Relaxed surfaces of CaIn2S4 (Imma)

Miller indices refer to the conventional cell with roughly a = 7.8 Å, b = 8.0 Å, c = 11.1 Å. A slab's termination, or an adsorbate's site, needn't be the most stable one. Unless it was free, the lattice is the bulk crystal's, which may come from another functional.

A (001) slab (4 Ca, 8 In and 16 S atoms), relaxed in r2SCAN:
28
Lattice="7.751 0 0 0 7.9561 0 0 0 26.0148" pbc="T T F"
S 2.094 2.127 7.232
S 5.657 2.127 7.232
In 0 2.128 8.343
In 3.876 2.129 8.889
S 0 0.227 10.144
S 0 4.037 10.138
Ca 1.915 6.111 10.162
Ca 5.837 6.111 10.162
S 3.876 0.085 10.393
S 3.876 4.179 10.389
In 0 2.136 11.744
S 2.082 6.11 12.917
S 5.669 6.11 12.917
In 3.876 0.141 13.01
In 3.876 4.119 13.005
S 2.082 2.132 13.098
S 5.669 2.132 13.098
In 0 6.114 14.27
S 3.876 0.201 15.626
S 3.876 4.063 15.622
S 0 0.059 15.877
Ca 1.915 2.133 15.852
Ca 5.837 2.133 15.852
S 0 4.205 15.871
In 3.876 6.107 17.125
In 0 6.106 17.672
S 2.094 6.105 18.783
S 5.657 6.105 18.783

A (001) slab (8 Ca, 16 In and 32 S atoms), relaxed in r2SCAN with the first 28 atoms held:
56
Lattice="7.9561 0 0 0 15.5021 0 0 0 24.5308" pbc="T T F"
S 4.029 0 10.147
S 7.905 0 10.147
S 4.029 7.751 10.147
S 7.905 7.751 10.147
Ca 5.967 1.938 10.292
Ca 5.967 5.813 10.292
Ca 5.967 9.689 10.292
Ca 5.967 13.564 10.292
S 4.029 3.876 10.436
S 7.905 3.876 10.436
S 4.029 11.627 10.436
S 7.905 11.627 10.436
In 1.989 0 11.523
In 1.989 7.751 11.523
S 1.989 2.061 13.007
In 0 3.876 13.04
In 3.978 3.876 13.04
S 1.989 5.69 13.007
S 1.989 9.812 13.007
In 0 11.627 13.04
In 3.978 11.627 13.04
S 1.989 13.441 13.007
S 5.967 2.061 13.073
S 5.967 5.69 13.073
S 5.967 9.812 13.073
S 5.967 13.441 13.073
In 5.967 0 14.557
In 5.967 7.751 14.557
S 1.989 1.792 7.348
S 1.988 5.952 7.35
S 5.967 1.659 7.443
S 5.966 6.145 7.416
S 5.965 9.347 7.409
S 1.988 9.545 7.351
S 1.988 13.726 7.361
S 5.966 13.886 7.416
In 0.026 0.01 7.643
In 3.949 0.01 7.643
In 0.061 7.752 7.654
In 3.915 7.751 7.653
In 1.99 3.863 8.871
In 1.991 11.644 8.891
S 7.937 11.691 15.644
Ca 1.951 1.999 15.709
S 7.922 3.944 15.735
S 3.778 4.134 15.658
Ca 1.924 6.196 15.686
Ca 1.952 9.785 15.708
S 3.834 11.841 15.655
Ca 1.775 13.667 15.699
In 5.792 2.78 15.862
S 7.948 0.187 16.031
S 7.861 7.944 16.111
S 4.024 7.986 16.067
S 4.416 0.689 16.344
In 5.826 10.454 16.726

A (211) slab (8 Ca, 16 In and 32 S atoms), relaxed in r2SCAN with the first 22 atoms held:
56
Lattice="7.8145 0 0 -3.6847 13.0617 0 0 0 28.2549" pbc="T T F"
In 0 0 11.727
Ca 3.907 0 11.727
Ca 2.065 6.531 11.727
In -1.897 9.004 12.099
S 2.24 11.289 12.461
S -1.827 11.425 12.534
S 0.219 4.708 12.622
S 3.961 4.724 12.672
In 2.025 2.994 13.387
S 0.089 1.264 14.102
S 3.831 1.281 14.153
S 2.192 7.626 14.24
S -1.875 7.761 14.313
In 2.262 10.046 14.676
Ca 0.143 5.989 15.048
In 4.05 5.989 15.048
Ca -1.699 12.52 15.048
In 5.838 1.931 15.42
S 2.161 4.216 15.783
S 5.908 4.352 15.856
S 4.269 10.696 15.943
S 0.196 10.713 15.994
S 0.291 2.067 7.089
S -1.524 8.47 7.353
S 2.162 8.688 7.84
Ca 6.312 0.516 8.173
Ca 4.249 6.9 8.379
In 0.284 7.162 8.616
In -1.371 10.402 8.82
In 0.734 3.246 9.077
S 2.041 5.362 9.093
S 0.542 11.873 9.117
S 6.366 5.073 9.161
S 4.303 11.662 9.308
In 2.344 10.067 9.976
S 5.985 1.627 10.685
S 4.043 8.235 10.768
S 0.156 8.574 10.767
S 1.795 1.811 10.968
In 5.987 4.052 11.428
In -1.698 9.077 16.785
S 5.859 0.459 17.304
S 4.221 7.171 17.375
S -0.043 7.13 17.539
S 2.092 0.414 17.749
In 1.997 2.845 18.028
In 2.078 8.174 18.01
Ca 5.953 5.243 18.495
Ca 4.032 11.88 18.632
In 0.283 11.766 18.732
S -1.632 10.182 19.066
In 5.67 1.915 19.328
S -0.075 3.366 19.375
S 3.902 3.66 19.402
S 2.154 10.024 19.422
S 1.589 12.952 20.575

A (101) slab (4 Ca, 8 In and 16 S atoms), relaxed in r2SCAN with the first 9 atoms held:
28
Lattice="7.8145 0 0 -3.7644 6.848 0 0 0 27.7281" pbc="T T F"
In 0 0 12.381
Ca 3.907 0 12.381
In 2.025 3.424 12.381
S 0.089 2.258 13.845
S 3.831 2.297 13.881
S 2.161 5.655 13.883
S -1.907 5.808 13.881
In 5.838 3.48 14.674
Ca 1.985 1.137 15.548
S 3.845 3.228 7.905
S -0.807 5.712 7.946
Ca 1.908 5.201 8.906
In 3.406 1.063 8.997
In -2.009 3.863 9.557
S 5.671 1.136 10.209
S 0.187 4.466 10.896
S 3.821 4.834 10.913
S 1.815 1.254 10.958
In 2.158 5.697 16.393
S 5.902 3.466 17.094
S 2.005 3.422 17.347
S 3.933 0.016 17.375
S 0.018 0.066 17.386
In 3.919 2.398 18.683
In -1.909 5.762 18.716
Ca -0.054 2.393 18.941
S 2.195 1.076 20.079
S 5.466 3.753 20.227

A (121) slab (16 Ca, 32 In and 64 S atoms), relaxed in r2SCAN:
112
Lattice="13.4523 0 0 -4.5203 14.961 0 0 0 28.4956" pbc="T T F"
Ca 7.659 10.35 7.637
S 9.102 0.607 7.96
S 8.558 4.85 8.186
S 6.382 8.126 8.165
S 5.602 11.866 8.237
S 1.781 0.929 8.346
S -0.713 8.192 8.341
S -1.217 11.887 8.386
S 0.722 4.536 8.508
Ca 11.664 5.794 9.103
In 8.869 2.643 9.216
Ca -3.346 13.451 9.259
In 2.886 4.95 9.449
In 4.853 9.744 9.411
In 0.868 12.46 9.431
In 0.125 2.232 9.554
In -2.101 9.729 9.583
In 5.514 14.046 9.607
S 4.688 3.463 9.696
In 7.67 6.572 9.711
S 2.374 10.557 9.781
S 9.066 10.897 9.828
S 1.321 14.742 9.941
S 11.243 3.223 10.118
S 3.412 7.302 10.069
S 7.855 14.726 10.247
S 9.923 7.473 10.413
Ca 3.449 1.134 10.519
Ca 0.902 8.304 10.579
S 8.013 2.371 11.6
S -0.367 6.092 11.701
S 4.333 13.551 11.733
S -2.3 13.793 11.74
S 5.63 9.786 11.783
S 1.154 2.355 11.894
S 6.524 6.257 11.863
S -1.128 9.837 11.912
In 8.042 10.506 12.115
Ca 5.59 3.727 12.276
In 10.316 3.014 12.425
Ca 3.241 11.097 12.418
In 2.224 14.913 12.355
In 4.291 7.367 12.541
In 0.063 0.008 12.616
In 11.147 7.437 12.716
S 4.649 1.276 13.104
S 2.171 8.666 13.137
In -1.281 12.042 13.132
In 0.845 4.523 13.194
S 3.32 5.095 13.409
S 1.152 12.652 13.362
S 8.06 12.618 13.479
S 11.433 1.217 13.621
S 9.1 8.837 13.569
S 10.114 5.149 13.693
Ca 5.632 13.803 14.171
Ca 7.766 6.523 14.325
S 7.805 0.216 14.803
S 6.486 4.148 14.874
S 4.298 11.489 14.926
S 5.338 7.708 15.017
S 1.146 0.27 15.086
S -1.207 7.674 15.134
In 3.622 0.842 15.302
S -0.183 4.089 15.391
In 1.227 8.284 15.363
S -2.226 11.66 15.358
In 2.251 12.889 15.779
In 4.403 5.357 15.879
In 9.107 12.959 15.955
In 7.602 2.351 16.071
In 11.174 5.413 16.141
Ca 10.157 9.229 16.077
Ca 12.328 1.638 16.219
In 5.356 9.82 16.38
S 3.312 3.01 16.602
S 1.074 10.489 16.583
S 6.875 14.069 16.633
S 7.768 10.54 16.713
S 2.246 6.533 16.756
S 9.065 6.775 16.763
S 0.313 14.234 16.794
S 9.905 2.994 16.896
Ca -0.957 12.022 17.916
Ca 1.017 4.231 17.977
S 3.475 12.853 18.083
S 5.543 5.6 18.249
S 6.675 2.142 18.378
S -3.466 13.024 18.426
S -1.375 5.584 18.554
S 4.332 9.429 18.668
S -2.428 9.769 18.715
S -0.222 1.902 18.8
In 5.728 13.754 18.785
In 4.341 3.133 18.941
In 7.885 6.28 18.889
In 2.047 10.597 18.913
In 1.58 0.415 19.047
In -0.922 7.866 19.065
In 8.545 10.582 19.084
Ca 3.292 6.875 19.237
In 9.05 2.722 19.28
Ca 1.734 14.532 19.393
S 3.744 0.829 19.988
S 2.685 4.436 20.15
S 1.162 8.439 20.11
S 0.659 12.134 20.155
S 9.36 0.515 20.309
S 7.796 8.46 20.259
S 7.017 12.2 20.33
S 8.816 4.758 20.536
Ca 5.739 9.976 20.858
